Relaxed surfaces of IrPd7Sb6Bi2 (P-3m1)

Miller indices refer to the conventional cell with roughly a = 8.3 Å, c = 5.7 Å. A slab's termination, or an adsorbate's site, needn't be the most stable one. Unless it was free, the lattice is the bulk crystal's, which may come from another functional.

A (10-10) slab (2 Bi, 1 Ir, 7 Pd and 6 Sb atoms), relaxed in RPBE with the first 4 atoms held:
16
Lattice="5.7107 0 0 0 8.45 0 0 0 20.5753" pbc="T T F"
Sb 1.384 2.142 9.635
Sb 1.384 6.308 9.635
Sb 4.327 4.225 10.838
Bi 4.286 0 10.872
Sb 4.362 2.177 7.416
Sb 4.362 6.272 7.416
Pd 0.023 0 8.416
Pd 2.865 0 8.438
Pd 2.777 4.225 8.486
Ir 5.63 4.225 8.594
Pd 0.027 2.141 12.026
Pd 2.852 2.209 11.964
Pd 2.852 6.241 11.964
Pd 0.027 6.309 12.026
Sb 1.502 0 13.048
Bi 1.371 4.225 13.353

A (10-10) slab (2 Bi, 1 Ir, 7 Pd and 6 Sb atoms), relaxed in RPBE with the first 8 atoms held:
16
Lattice="5.7107 0 0 0 8.45 0 0 0 20.5753" pbc="T T F"
Bi 1.371 4.225 5.972
Sb 1.502 0 6.277
Pd 0.027 2.141 7.299
Pd 0.027 6.309 7.299
Pd 2.852 2.209 7.361
Pd 2.852 6.241 7.361
Bi 4.286 0 8.453
Sb 4.327 4.225 8.487
Sb 1.4 2.107 9.843
Sb 1.4 6.343 9.843
Ir 5.628 4.225 10.756
Pd 2.88 0 10.949
Pd 2.782 4.225 10.879
Pd 0.007 0 10.975
Sb 4.355 2.19 11.964
Sb 4.355 6.26 11.964

A (10-10) slab with H added as an adsorbate (2 Bi, 1 H, 1 Ir, 7 Pd and 6 Sb atoms), relaxed in RPBE with the first 8 atoms held:
17
Lattice="5.7107 0 0 0 8.45 0 0 0 20.5753" pbc="T T F"
Bi 1.371 4.225 5.972
Sb 1.502 0 6.277
Pd 0.027 2.141 7.299
Pd 0.027 6.309 7.299
Pd 2.852 2.209 7.361
Pd 2.852 6.241 7.361
Bi 4.286 0 8.453
Sb 4.327 4.225 8.487
Sb 1.38 2.114 9.816
Sb 1.38 6.335 9.815
Pd 2.865 -0.001 10.936
Ir 5.604 4.225 10.91
Pd 5.699 0 10.963
Pd 2.786 4.224 10.984
Sb 4.342 2.14 12.044
Sb 4.341 6.31 12.044
H 1.096 4.227 12.07

A (10-10) slab with H added as an adsorbate (2 Bi, 1 H, 1 Ir, 7 Pd and 6 Sb atoms), relaxed in RPBE with the first 8 atoms held:
17
Lattice="5.7107 0 0 0 8.45 0 0 0 20.5753" pbc="T T F"
Bi 1.371 4.225 5.972
Sb 1.502 0 6.277
Pd 0.027 2.141 7.299
Pd 0.027 6.309 7.299
Pd 2.852 2.209 7.361
Pd 2.852 6.241 7.361
Bi 4.286 0 8.453
Sb 4.327 4.225 8.487
Sb 1.391 2.141 9.806
Sb 1.391 6.31 9.807
Ir 5.608 4.225 10.772
Pd 2.785 4.226 10.91
Pd 2.888 0.002 11.031
Pd 0.031 0.001 11.061
Sb 4.377 2.217 12.029
Sb 4.376 6.234 12.029
H 1.457 0.004 12.057

A (10-10) slab with S added as an adsorbate (2 Bi, 1 Ir, 7 Pd, 1 S and 6 Sb atoms), relaxed in RPBE with the first 8 atoms held:
17
Lattice="5.7107 0 0 0 8.45 0 0 0 20.5753" pbc="T T F"
Sb 4.362 2.177 6.166
Sb 4.362 6.272 6.166
Pd 0.023 0 7.166
Pd 2.865 0 7.188
Pd 2.777 4.225 7.236
Ir 5.63 4.225 7.344
Sb 1.384 2.142 8.385
Sb 1.384 6.308 8.385
Bi 4.329 0.014 9.728
Sb 4.284 4.199 9.652
Pd 2.665 2.122 10.718
Pd 0.027 6.226 10.749
Pd 2.82 6.277 10.763
Pd 5.596 2.289 11.198
Sb 1.379 8.361 11.85
Bi 1.648 4.222 12.421
S 3.836 2.637 12.786

A (10-10) slab with S added as an adsorbate (2 Bi, 1 Ir, 7 Pd, 1 S and 6 Sb atoms), relaxed in RPBE with the first 8 atoms held:
17
Lattice="5.7107 0 0 0 8.45 0 0 0 20.5753" pbc="T T F"
Bi 1.371 4.225 5.972
Sb 1.502 0 6.277
Pd 0.027 2.141 7.299
Pd 0.027 6.309 7.299
Pd 2.852 2.209 7.361
Pd 2.852 6.241 7.361
Bi 4.286 0 8.453
Sb 4.327 4.225 8.487
Sb 1.346 2.127 9.777
Sb 1.431 6.296 9.832
Ir 5.532 4.345 10.825
Pd 2.825 8.426 10.873
Pd 5.682 8.444 10.945
Pd 2.733 4.025 11.298
Sb 4.199 6.356 11.988
Sb 4.601 2.156 12.232
S 0.931 3.705 12.851

A (10-10) slab with S added as an adsorbate (2 Bi, 1 Ir, 7 Pd, 1 S and 6 Sb atoms), relaxed in RPBE with the first 8 atoms held:
17
Lattice="5.7107 0 0 0 8.45 0 0 0 20.5753" pbc="T T F"
Sb 4.362 2.177 6.166
Sb 4.362 6.272 6.166
Pd 0.023 0 7.166
Pd 2.865 0 7.188
Pd 2.777 4.225 7.236
Ir 5.63 4.225 7.344
Sb 1.384 2.142 8.385
Sb 1.384 6.308 8.385
Sb 4.301 4.223 9.611
Bi 4.098 8.448 9.754
Pd 5.703 2.116 10.817
Pd 5.703 6.33 10.817
Pd 2.783 2.264 10.893
Pd 2.783 6.181 10.893
Sb 1.416 8.447 11.837
S 2.603 4.223 12.402
Bi 0.043 4.223 12.626

A (10-10) slab (2 Bi, 1 Ir, 7 Pd and 6 Sb atoms), relaxed in RPBE with the first 8 atoms held:
16
Lattice="5.7107 0 0 0 8.45 0 0 0 20.5753" pbc="T T F"
Sb 4.362 2.177 6.166
Sb 4.362 6.272 6.166
Pd 0.023 0 7.166
Pd 2.865 0 7.188
Pd 2.777 4.225 7.236
Ir 5.63 4.225 7.344
Sb 1.384 2.142 8.385
Sb 1.384 6.308 8.385
Bi 4.238 -0.001 9.715
Sb 4.408 4.225 9.739
Pd 0.052 2.101 10.811
Pd 2.855 2.243 10.756
Pd 2.855 6.206 10.756
Pd 0.052 6.348 10.812
Sb 1.542 -0.001 11.853
Bi 1.366 4.224 12.155
